Relaxed surfaces of TiCoSi (Pnma)

Miller indices refer to the conventional cell with roughly a = 6.1 Å, b = 3.7 Å, c = 6.9 Å. A slab's termination, or an adsorbate's site, needn't be the most stable one. Unless it was free, the lattice is the bulk crystal's, which may come from another functional.

A (101) slab (12 Co, 12 Si and 12 Ti atoms, net moment 5.3 μB), relaxed in r2SCAN:
36
Lattice="3.732 0 0 0 9.1278 0 0 0 26.8325" pbc="T T F"
Si 0.933 0.018 7.371
Ti 2.799 1.964 7.632
Ti 0.933 6.44 7.648
Co 2.799 4.827 8.104
Si 0.933 3.666 8.206
Co 2.799 8.701 8.483
Co 0.933 1.438 9.176
Si 2.799 6.604 9.439
Co 0.933 5.37 9.866
Ti 2.799 3.503 10.219
Ti 0.933 8.139 10.349
Si 2.799 0.871 10.401
Si 0.933 4.222 11.887
Ti 2.799 6.073 12.005
Ti 0.933 1.618 12.053
Co 2.799 8.846 12.437
Si 0.933 7.646 12.934
Co 2.799 3.643 13.045
Co 0.933 5.484 13.788
Si 2.799 1.481 13.899
Co 0.933 0.282 14.395
Ti 0.933 3.054 14.828
Ti 2.799 7.51 14.78
Si 2.799 4.906 14.945
Si 0.933 8.257 16.432
Ti 2.799 0.988 16.483
Ti 0.933 5.625 16.614
Co 2.799 3.758 16.967
Si 0.933 2.524 17.393
Co 2.799 7.69 17.656
Co 0.933 0.426 18.349
Si 2.799 5.462 18.627
Co 0.933 4.301 18.729
Ti 2.799 2.687 19.184
Ti 0.933 7.163 19.2
Si 2.799 9.11 19.462

A (210) slab (20 Co, 20 Si and 20 Ti atoms, net moment 15.3 μB), relaxed in r2SCAN:
60
Lattice="6.8222 0 0 0 9.6169 0 0 0 25.5349" pbc="T T F"
Si 4.183 0.306 7.294
Si 6.05 5.114 7.294
Ti 5.464 2.636 7.654
Ti 4.77 7.445 7.654
Co 3.9 4.659 8.038
Co 6.334 9.468 8.038
Co 3.011 2.017 8.26
Co 0.4 6.826 8.26
Ti 1.388 4.163 8.616
Ti 2.024 8.971 8.616
Si 0.768 1.628 8.663
Si 2.644 6.437 8.663
Si 4.152 3.23 9.766
Si 6.081 8.038 9.766
Ti 4.74 0.672 9.857
Ti 5.494 5.48 9.857
Co 6.374 2.729 10.298
Co 3.86 7.538 10.298
Co 0.456 0.182 10.538
Co 2.955 4.99 10.538
Ti 2.056 2.188 10.925
Ti 1.355 6.996 10.925
Si 0.748 4.472 11.117
Si 2.663 9.28 11.117
Si 6.034 1.32 12.067
Si 4.199 6.128 12.067
Ti 4.731 3.592 12.254
Ti 5.502 8.401 12.254
Co 3.838 0.829 12.661
Co 6.395 5.637 12.661
Co 0.427 3.052 12.874
Co 2.984 7.861 12.874
Ti 1.32 0.289 13.281
Ti 2.091 5.097 13.281
Si 2.623 2.561 13.468
Si 0.788 7.37 13.468
Si 6.074 4.218 14.417
Si 4.159 9.026 14.417
Ti 5.467 1.694 14.61
Ti 4.766 6.502 14.61
Co 3.867 3.699 14.997
Co 6.366 8.508 14.997
Co 2.963 1.152 15.236
Co 0.448 5.96 15.236
Ti 1.329 3.209 15.678
Ti 2.082 8.018 15.678
Si 0.741 0.651 15.769
Si 2.67 5.46 15.769
Si 4.179 2.253 16.872
Ti 5.435 4.527 16.919
Si 6.055 7.061 16.872
Ti 4.799 9.335 16.919
Co 6.422 1.864 17.275
Co 3.811 6.672 17.275
Co 2.922 4.03 17.497
Co 0.489 8.839 17.497
Ti 2.053 1.245 17.881
Ti 1.358 6.053 17.881
Si 0.772 3.575 18.241
Si 2.639 8.384 18.241

A (112) slab (20 Co, 20 Si and 20 Ti atoms, net moment 10.7 μB), relaxed in r2SCAN:
60
Lattice="7.1205 0 0 -3.2085 9.3247 0 0 0 25.2781" pbc="T T F"
Si 2.225 4.848 7.392
Si -0.477 7.233 7.45
Co 0.917 9.041 7.559
Ti 4.257 6.336 7.794
Ti 5.984 1.771 7.876
Co 1.596 2.804 8.026
Co 4.192 3.822 8.08
Ti 1.489 0.025 8.43
Ti -0.224 4.786 8.372
Si 2.992 8.538 8.366
Si 3.495 1.705 8.482
Co 1.529 6.735 8.483
Co -0.911 6.945 9.712
Si 0.263 2.675 9.802
Si 4.833 5.149 9.923
Ti 2.385 4.254 9.963
Ti 0.911 8.926 9.979
Co 6.835 0.522 10.264
Co 2.206 1.611 10.372
Ti 4.925 2.59 10.569
Ti 3.476 7.26 10.632
Si 1.029 6.383 10.711
Si -1.556 8.815 10.938
Co -0.345 4.583 10.956
Co 4.261 4.738 12.037
Si 5.45 0.514 12.066
Si 2.873 2.948 12.154
Ti 0.409 2.074 12.34
Ti -1.055 6.703 12.34
Co 1.694 7.685 12.549
Co -2.947 8.798 12.729
Ti 3.011 0.455 12.938
Ti 1.547 5.084 12.938
Si -0.917 4.21 13.124
Co 4.815 2.42 13.241
Si 3.627 6.644 13.212
Co 2.301 2.575 14.322
Si 0.304 7.668 14.34
Si 0.927 0.775 14.567
Ti 2.392 9.222 14.646
Ti 4.151 4.568 14.71
Co -0.25 5.547 14.906
Co 2.241 6.635 15.014
Ti -0.429 2.903 15.315
Ti -2.163 7.556 15.3
Si 4.244 2.009 15.355
Si 1.693 4.483 15.476
Co 2.867 0.213 15.566
Co 0.427 0.423 16.795
Si -1.539 5.453 16.796
Ti 0.467 7.133 16.848
Ti 2.18 2.371 16.906
Si 2.876 7.944 16.912
Co 4.885 3.336 17.198
Co 0.36 4.354 17.252
Ti 3.092 5.387 17.402
Ti 4.82 0.822 17.484
Co -2.169 7.442 17.719
Si -0.775 9.25 17.828
Si -0.269 2.31 17.886

A (100) slab (8 Co, 8 Si and 8 Ti atoms, net moment 5.2 μB), relaxed in r2SCAN with the first 9 atoms held:
24
Lattice="3.732 0 0 0 6.8222 0 0 0 25.9859" pbc="T T F"
Co 0.933 6.395 11.356
Si 2.799 0.781 11.806
Si 0.933 4.192 12.122
Co 2.799 2.984 12.572
Ti 2.799 5.511 13.414
Ti 0.933 1.311 13.546
Co 0.933 3.838 14.388
Si 2.799 2.63 14.838
Si 0.933 6.041 15.154
Ti 0.933 1.325 7.629
Ti 2.799 5.111 7.556
Co 0.933 3.892 8.4
Si 2.799 2.659 8.724
Si 0.933 6.069 9.097
Co 2.799 0.428 9.493
Ti 2.799 4.718 10.403
Ti 0.933 2.121 10.521
Co 2.799 0.419 15.532
Ti 2.799 4.757 16.559
Ti 0.933 2.131 16.679
Co 0.933 6.404 17.297
Si 2.799 0.657 17.844
Co 2.799 3.037 18.211
Si 0.933 4.405 18.361
